Relaxed structures: amorphous Si46Al37P12Zr5 oxide

A learned potential made each cell by melting and quenching, and DFT then relaxed it at 0 K.

A cell of the glass, with its volume free (Al12O64P4Si16Zr2), relaxed in r2SCAN+rVV10:
98
Lattice="10.9298 0 0 0 10.9298 0 0 0 10.9298" pbc="T T T"
O 0.861 3.23 0.093
O 1.478 10.812 0.233
O 1.701 5.757 0.263
O 4.421 4.368 0.6
O 6.933 4.433 0.703
Al 0.714 7.089 0.749
O 5.989 9.131 0.783
O 9.612 4.089 0.938
O 9.635 7.322 0.85
Zr 8.849 0.377 1.044
P 10.804 3.194 1.282
O 10.301 1.769 1.377
O 1.492 8.555 1.417
P 5.636 4.26 1.488
P 1.05 9.997 1.508
O 10.497 10.144 1.698
O 5.58 2.917 2.206
Si 5.269 9.238 2.247
O 4.363 10.627 2.21
O 4.334 7.898 2.289
O 7.52 0.739 2.489
O 0.586 3.629 2.549
O 5.568 5.461 2.469
O 0.241 6.389 2.459
Si 9.618 6.929 2.452
O 1.755 10.636 2.697
O 8.616 5.825 3.016
Si 4.453 6.514 3.094
O 3.039 5.745 3.193
Si 3.242 0.076 3.32
Al 6.77 2.168 3.262
O 9.419 8.207 3.381
O 6.329 9.29 3.428
O 7.648 3.549 3.696
O 2.953 1.563 3.831
Zr 1.315 5.12 3.811
Si 8.293 4.861 4.283
Al 7.117 10.532 4.306
O 5.088 6.891 4.519
O 3.582 10.048 4.549
O 8.849 10.398 4.567
O 6.418 1.264 4.726
Si 9.598 9.02 4.762
O 9.738 4.359 4.934
Al 1.771 1.985 5.039
O 0.056 2.005 5.058
O 1.004 6.548 5.141
O 0.279 9.141 5.074
O 2.179 3.723 5.209
O 7.349 5.705 5.348
O 5.092 4.481 5.603
Si 5.758 5.934 5.631
Si 9.945 2.947 5.829
Si 1.067 7.959 5.861
O 9.057 8.106 6.024
O 8.551 2.254 6.191
Al 3.054 10.097 6.152
O 6.878 10.348 6.194
Al 7.234 1.22 6.326
Al 3.566 4.035 6.254
O 2.219 0.807 6.441
O 2.463 8.507 6.395
O 5.247 6.816 7.007
O 3.916 2.632 7.224
O 3.135 5.478 7.154
O 10.56 3.434 7.262
O 9.509 5.815 7.31
O 4.283 10.803 7.31
Si 9.555 7.408 7.393
O 0.315 7.753 7.37
Si 3.314 1.24 7.634
Al 5.995 10.28 7.661
P 4.092 6.335 7.986
O 6.748 1.018 8.099
Si 9.996 4.586 8.253
O 3.202 7.386 8.657
O 8.925 7.962 8.73
Al 1.538 8.087 8.708
O 1.791 9.798 8.701
O 4.871 5.566 9.034
O 5.938 9.231 8.999
O 0.342 5.054 9.136
O 2.883 1.112 9.187
O 8.763 4.178 9.185
O 5.702 2.951 9.527
O 2.741 3.929 9.452
Si 6.576 1.644 9.648
Al 4.413 4.065 9.809
Si 2.491 10.61 9.88
O 0.393 7.92 10.065
Si 1.475 4.536 10.183
Al 9.548 8.37 10.289
O 3.783 9.834 10.44
Si 5.408 9.833 10.389
O 5.857 0.468 10.467
O 7.948 1.952 10.556
O 8.789 9.893 10.668
Al 8.276 3.745 10.76

A cell of the glass, with its volume free (Al14O67P4Si16Zr2), relaxed in r2SCAN+rVV10:
103
Lattice="11.0008 0 0 0 11.0008 0 0 0 11.0008" pbc="T T T"
P 4.967 6.057 0.166
Al 4.932 9.216 0.25
O 0.248 4.784 0.363
Si 0.583 8.259 0.398
O 6.228 5.279 0.594
Al 0.029 3.12 0.746
O 8.225 9.718 0.829
Si 3.066 2.372 0.984
O 1.444 2.197 1.106
Si 9.761 10.357 1.078
Si 7.752 5.546 1.158
O 3.619 0.86 1.3
O 4.02 6.192 1.346
O 1.516 7.314 1.263
O 3.407 9.258 1.265
O 10.654 9.099 1.434
O 7.83 6.998 1.815
Al 3.071 7.587 1.84
O 3.541 3.579 1.903
O 5.849 9.28 1.905
Al 7.472 8.64 2.061
O 9.849 0.41 2.235
O 8.082 4.307 2.152
Si 3.096 10.629 2.222
O 10.327 2.908 2.415
O 1.545 10.755 2.664
Si 8.916 3.333 3.122
Zr 0.382 1.14 3.433
Al 3.941 4.358 3.374
O 3.463 7.695 3.52
O 3.992 10.488 3.504
O 5.327 5.308 3.749
O 7.598 9.328 3.711
Al 5.644 9.941 3.676
O 8.133 2.101 3.751
O 2.618 5.433 4.093
O 2.013 2.062 4.263
O 4.343 2.85 4.294
O 9.451 4.167 4.442
O 1.248 7.564 4.445
O 7.652 5.907 4.546
O 9.982 6.536 4.47
P 2.659 6.894 4.54
O 5.983 0.436 4.701
O 10.029 9.098 4.739
Al 7.378 1.362 5.107
P 3.256 2.25 5.144
Si 6.143 5.395 5.12
P 9.021 5.5 5.06
Si 8.466 9.396 5.112
Si 10.823 7.752 5.191
O 5.309 9.149 5.252
O 10.872 0.868 5.391
O 8.265 10.842 5.835
O 3.607 0.997 5.93
O 6.43 4.017 5.863
O 3.175 7.174 5.933
Al 4.861 10.751 6.019
O 2.951 3.362 6.176
O 5.7 6.497 6.177
O 7.986 8.289 6.197
Al 4.759 7.93 6.384
O 9.131 5.406 6.535
O 7.329 1.87 6.796
O 0.999 4.99 6.784
O 10.893 7.602 6.762
Si 0.237 0.905 6.982
Si 1.777 3.69 7.258
O 3.923 9.477 7.291
O 0.912 2.327 7.38
Al 6.587 3.352 7.475
O 1.061 10.628 7.523
Al 7.738 0.348 7.601
O 5.873 10.904 7.618
Al 0.607 6.355 7.772
Si 7.578 8.21 7.767
O 5.918 8.335 7.947
O 9.849 0.959 7.974
Al 8.685 5.368 8.244
O 5.073 3.256 8.338
O 8.149 9.635 8.423
O 7.767 4.001 8.527
O 1.824 7.329 8.547
O 2.525 4.037 8.647
O 8.075 6.959 8.557
Zr 2.087 9.231 8.596
Si 5.156 9.724 8.577
O 10.386 5.517 8.883
Si 3.96 3.744 9.344
O 7.897 0.939 9.421
Si 9.522 1.262 9.569
O 3.912 9.591 9.684
O 4.359 5.241 10.026
O 6.141 9.915 10.072
Al 7.861 10.247 10.118
O 10.11 2.459 10.394
O 1.23 9.333 10.383
O 3.646 2.669 10.499
Si 10.302 5.738 10.524
O 9.8 10.864 10.482
O 10.526 7.322 10.618
O 5.293 7.485 10.751
O 8.742 5.428 10.887

A cell of the glass, with its volume free (Al13O66P5Si16Zr), relaxed in r2SCAN+rVV10:
101
Lattice="11.7261 0 0 0 11.7261 0 0 0 11.7261" pbc="T T T"
O 11.592 7.648 0.029
O 9.644 0.5 0.247
O 2.597 8.492 0.723
O 3.855 6.316 0.844
O 8.953 6.923 0.766
O 5.256 0.799 0.89
Al 2.213 10.242 0.957
O 6.422 6.04 1.224
Al 10.445 7.721 1.425
P 3.36 7.504 1.621
O 0.622 10.662 1.657
Al 9.229 0.966 1.847
Si 7.838 6.233 1.815
O 10.261 9.339 1.995
O 9.744 2.629 2.244
O 8.559 4.811 2.241
O 4.623 8.256 2.165
Si 6.048 0.413 2.256
O 7.561 0.888 2.264
O 3.247 10.493 2.37
O 5.94 10.519 2.392
O 10.961 6.695 2.641
P 11.156 10.448 2.579
O 2.461 7.12 2.795
O 10.327 11.693 2.807
Si 4.581 9.765 2.875
P 9.29 3.754 3.124
O 7.909 7.241 3.071
O 5.16 1.035 3.49
O 10.508 4.436 3.787
O 11.638 9.965 3.948
Si 10.905 6.031 4.081
O 8.358 3.32 4.223
O 5.573 3.523 4.249
O 2.99 2.634 4.295
Si 4.625 2.249 4.386
O 4.703 9.514 4.447
Al 1.983 7.083 4.49
Si 8.095 6.969 4.64
O 0.558 6.138 4.828
O 9.645 6.678 4.952
Al 6.981 3.925 5.129
O 7.156 5.714 5.176
O 3.273 6.193 5.274
O 1.92 8.572 5.331
Al 0.963 9.919 5.286
O 7.24 8.079 5.464
Al 5.905 9.277 5.605
Si 2.891 2.566 5.946
O 6.736 10.799 5.909
O 4.397 1.909 6.033
O 0.767 11.1 6.449
Al 6.219 6.671 6.466
O 2.821 4.105 6.563
P 3.528 5.464 6.554
O 1.702 1.805 6.66
O 7.16 3.408 6.731
O 5.03 5.355 6.728
O 5.151 8.163 6.809
O 8.812 0.075 6.957
P 7.322 11.404 7.162
Si 0.873 0.638 7.435
O 6.563 0.954 7.546
O 11.099 1.271 7.655
O 2.981 6.26 7.81
O 7.063 6.642 7.93
Si 7.11 2.477 7.995
Si 9.629 0.925 8.176
O 7.209 10.393 8.277
O 8.651 2.18 8.496
Zr 4.229 8.022 8.633
O 1.569 0.225 8.816
O 3.187 9.534 9.009
O 6.136 2.959 9.157
O 3.58 3.899 9.198
Si 7.208 7.312 9.34
O 0.037 7.941 9.43
O 9.696 11.66 9.418
Al 2.958 5.446 9.517
O 6.066 8.494 9.617
O 8.689 7.817 9.696
Al 2.309 10.803 9.842
Al 6.633 10.189 9.928
Si 4.773 3.207 10.039
O 4.294 6.524 10.045
O 1.401 5.766 10.2
Si 0.04 6.549 10.347
O 5.275 11.132 10.281
O 10.416 5.701 10.425
O 4.178 1.761 10.459
O 7.088 6.14 10.515
Si 11.642 8.995 10.68
Al 8.891 6.452 10.773
O 1.18 9.935 10.885
Si 9.345 11.094 10.903
O 10.318 9.779 10.995
O 7.867 10.509 11.037
Si 4.515 0.417 11.254
O 5.145 4.12 11.29
O 3.044 11.357 11.434
Al 5.334 5.808 11.571

A cell of the glass, with its volume free (Al12O64P4Si16Zr2), relaxed in r2SCAN+rVV10:
98
Lattice="11.2965 0 0 0 11.2965 0 0 0 11.2965" pbc="T T T"
O 2.209 6.995 0.014
O 0.176 0.341 0.216
Al 9.843 6.959 0.507
O 4.393 8.95 0.465
O 6.289 6.657 0.578
O 0.623 4.522 0.701
Al 5.624 4.883 0.846
O 9.404 5.308 0.853
Al 1.498 5.912 1.176
O 9.186 10.756 1.233
O 9.057 8.155 1.432
Si 10.533 4.352 1.501
Al 5.731 8.17 1.546
Si 10.767 11.052 1.539
O 0.109 7.013 1.579
O 6.823 9.463 1.689
O 6.547 3.828 1.837
O 4.136 5.113 1.762
O 0.249 9.644 1.753
O 10.135 2.878 1.856
Al 3.362 9.021 1.949
Si 8.393 9.526 1.93
Si 0.449 8.287 2.529
O 3.254 10.665 2.542
O 2.054 8.122 2.744
O 2 5.282 2.843
O 10.873 0.549 2.923
O 8.053 1.721 2.906
O 4.574 8.084 2.851
Si 7.177 3.049 3.057
P 3.501 4.866 3.128
O 10.682 5.019 3.097
Al 9.768 1.834 3.178
O 3.464 3.412 3.554
O 8.672 9.583 3.565
O 10.915 8.179 3.891
O 8.058 4.101 4.03
Al 9.226 5.396 4.068
O 8.537 6.958 4.064
P 3.382 10.922 4.054
O 4.081 5.752 4.205
O 6.194 2.549 4.303
Si 9.346 8.318 4.288
O 2.659 0.913 4.411
Al 0.666 5.181 4.379
O 4.88 11.123 4.391
Zr 3.133 7.567 4.778
O 2.889 9.707 4.824
Al 2.66 2.584 4.912
O 1.041 3.435 4.939
O 9.883 2.353 4.978
O 1.552 6.52 5.04
Al 5.935 0.959 5.066
O 10.394 5.378 5.447
O 7.597 0.478 5.493
Si 11.24 2.561 5.917
Zr 7.786 2.834 5.918
O 9.451 8.576 5.913
O 0.745 1.275 6.352
O 3.457 2.912 6.39
O 5.834 1.866 6.602
O 0.341 9.72 6.628
O 3.567 7.55 6.704
O 8.396 4.453 6.779
O 9.531 10.889 6.782
P 10.179 9.477 6.923
P 8.058 0.188 6.996
Si 9.959 4.891 6.965
O 10.848 3.537 7.159
O 8.415 1.627 7.445
Si 4.653 2.661 7.42
Al 1.154 11.193 7.354
O 7.193 10.603 7.761
O 2.853 11.089 7.755
O 5.44 4 7.923
O 10.131 5.998 8.063
Si 3.276 7.279 8.257
O 9.874 8.869 8.272
O 4.216 1.836 8.73
O 3.769 5.801 8.711
O 1.714 7.479 8.722
O 0.323 11.215 8.883
Si 3.57 0.393 9.078
Si 5.157 5.069 9.115
Al 9.838 7.325 9.061
O 6.36 6.198 9.178
O 4.066 8.335 9.185
O 4.761 10.77 9.728
O 6.413 8.667 10.238
Si 4.886 9.252 10.188
O 2.476 0.536 10.277
O 8.552 7.116 10.28
Si 1.317 7.854 10.261
Si 1.051 11.045 10.292
Si 6.928 7.139 10.352
O 11.004 7.409 10.391
O 5.158 4.411 10.57
O 1.439 9.441 10.557

A cell of the glass, with its volume free (Al14O67P4Si16Zr2), relaxed in r2SCAN+rVV10:
103
Lattice="11.1012 0 0 0 11.1012 0 0 0 11.1012" pbc="T T T"
O 6.645 0.463 0.027
O 4.174 7.158 0.237
O 10.421 7.813 0.248
Al 2.601 1.109 0.309
O 10.655 0.057 0.393
O 0.062 4.491 0.352
P 1.464 3.903 0.564
O 5.687 9.399 0.556
O 8.365 9.604 0.685
O 5.115 3.025 0.789
Si 6.859 5.663 0.804
O 8.323 5.054 1.034
Si 5.173 7.979 1.159
Si 7.358 10.71 1.241
O 1.498 7.067 1.328
O 6.604 7.19 1.293
P 0.036 7.346 1.505
Si 10.098 1.039 1.569
Al 9.861 4.505 1.574
O 9.906 2.657 1.716
O 8.52 0.752 1.892
O 2.688 1.202 2.024
O 5.899 4.985 2.039
O 1.682 3.737 2.077
P 5.457 3.537 2.162
O 10.501 6.157 2.304
O 10.923 8.576 2.444
O 4.334 8.312 2.518
O 6.672 2.728 2.692
O 6.636 10.603 2.68
O 11.037 0.651 2.854
Al 2.712 2.609 3.02
O 4.32 3.392 3.116
Zr 8.442 2.539 3.468
O 9.486 4.273 3.523
O 1.951 8.771 3.827
Si 3.576 8.665 3.903
Si 0.386 8.629 3.983
Al 10.541 5.558 4.254
Si 10.74 0.33 4.402
O 4.213 10.095 4.396
Zr 6.166 10.117 4.493
O 9.19 0.879 4.584
O 1.056 5.091 4.63
O 2.429 2.871 4.734
O 10.787 7.351 4.725
O 6.587 8.274 4.708
O 10.783 9.864 4.695
O 3.885 7.562 5.001
O 0.665 1.038 5.423
O 7.49 2.57 5.401
Si 1.933 4.14 5.544
Al 5.38 7.695 5.859
O 9.883 5.468 6.059
O 7.075 11.025 6.217
Al 8.582 1.083 6.325
O 3.101 4.917 6.404
O 9.898 2.428 6.492
Al 10.449 7.114 6.499
O 5.303 6.145 6.643
O 5.246 1.972 6.714
Si 0.344 1.875 6.764
Si 6.67 2.799 6.8
O 0.883 3.506 6.763
O 5.537 9.095 6.95
O 9.602 10.955 7.041
Al 10.121 4.098 7.106
P 4.002 5.778 7.339
O 0.811 6.958 7.331
O 9.499 8.285 7.265
O 6.612 4.168 7.565
Si 6.51 10.194 7.551
O 3.322 7.121 7.664
O 7.753 1.899 7.78
O 3.241 0.619 8.01
O 1.834 9.354 8.021
Si 9.313 9.694 7.973
Si 4.651 1.376 8.11
O 0.603 1.227 8.161
Si 1.882 7.714 8.239
O 7.742 9.721 8.47
O 5.701 0.126 8.586
O 9.321 3.949 8.615
O 4.269 5.021 8.608
Si 2.661 10.438 8.926
O 4.952 2.578 9.172
Si 8.53 2.635 9.16
Al 5.842 4.291 9.164
O 10.215 9.945 9.357
O 3.86 9.626 9.596
Al 11.024 0.582 9.656
O 9.544 1.571 9.776
O 1.764 7.332 9.765
O 1.71 0.027 10.13
O 7.202 2.941 10.051
Al 5.12 10.471 10.445
O 6.277 5.364 10.451
Al 5.77 1.95 10.703
O 4.231 0.85 10.799
O 1.579 2.527 10.961
O 2.5 4.847 11.074
Al 2.594 6.61 11.073
Al 9.887 9.496 11.058

A cell of the glass, with its volume free (Al12O64P4Si16Zr2), relaxed in r2SCAN+rVV10:
98
Lattice="11.1639 0 0 0 11.1639 0 0 0 11.1639" pbc="T T T"
O 4.55 1.5 0.369
O 4.701 6.789 0.43
Si 3.558 8.117 0.436
O 0.5 9.279 0.381
O 8.597 10.604 0.449
Al 0.524 7.633 0.713
O 4.817 4.282 0.78
Si 7.58 9.379 0.787
O 2.313 2.526 0.915
Al 5.836 2.79 0.873
O 10.858 4.116 0.96
O 2.269 7.341 1.208
O 8.542 8.091 1.184
O 3.988 9.406 1.219
O 6.674 1.219 1.34
Al 10.368 2.369 1.276
P 5.087 5.622 1.436
O 6.519 5.879 1.785
Zr 5.041 11.075 1.863
O 0.474 1.37 1.992
O 6.587 9.776 1.984
P 1.963 1.669 2.173
O 10.831 7.061 2.205
O 2.88 0.519 2.356
Si 9.189 7.304 2.41
O 6.717 3.448 2.477
Al 10.746 5.176 2.47
O 8.975 5.636 2.537
O 9.233 2.378 2.585
O 4.153 5.785 2.624
Al 7.533 1.889 2.663
Al 2.605 6.548 2.794
O 1.424 5.216 2.869
Al 7.341 5.009 3.176
O 2.096 2.643 3.399
O 5.399 0.747 3.63
O 8.843 7.973 3.815
O 10.9 3.891 3.858
Si 1.382 3.982 3.982
O 2.604 7.53 4.122
O 7.8 1.416 4.343
Al 9.443 2.663 4.335
O 6.886 6.301 4.339
O 8.362 4.085 4.636
Si 6.29 1.035 4.959
Si 7.898 7.366 5.011
O 2.099 4.381 5.327
O 10.386 1.701 5.429
O 4.706 8.475 5.509
O 5.809 2.443 5.603
Si 3.192 7.942 5.563
O 7.489 8.67 5.919
O 8.758 6.406 6.024
O 6.217 11.027 5.989
Si 8.388 4.852 6.105
O 2.218 9.043 6.146
O 10.369 8.81 6.368
Al 5.843 9.398 6.392
O 3.176 6.528 6.47
Si 2.948 4.957 6.61
P 10.407 0.861 6.718
O 0.507 0.052 6.832
Si 5.773 3.436 6.842
O 4.353 4.155 6.765
O 6.981 4.511 6.827
O 9.121 0.058 6.857
O 9.669 4.197 6.88
Al 0.73 9.379 6.886
Al 8.906 9.39 6.987
O 10.516 1.948 7.874
O 2.067 4.504 7.902
O 5.748 9.37 8.114
O 6.06 2.49 8.21
Si 9.876 3.385 8.248
O 8.308 8.894 8.532
O 1.025 9.095 8.583
O 8.357 3.184 8.769
O 6.307 7.069 9.125
Si 6.816 8.616 9.055
P 7.153 2.418 9.302
Si 2.828 4.355 9.342
O 4.084 5.311 9.304
O 10.653 4.129 9.421
O 10.112 10.998 9.511
O 7.606 0.96 9.552
O 3.283 2.823 9.603
Al 4.693 6.853 9.62
Zr 0.785 10.338 9.948
O 3.49 8.103 10.01
O 2.29 0.497 10.353
Si 8.983 0.464 10.436
O 6.702 3.121 10.537
O 1.778 4.703 10.53
O 6.703 9.113 10.628
Si 0.189 4.871 10.665
Si 3.114 1.77 10.801
O 11.028 6.41 10.845
O 9.574 1.833 11.047
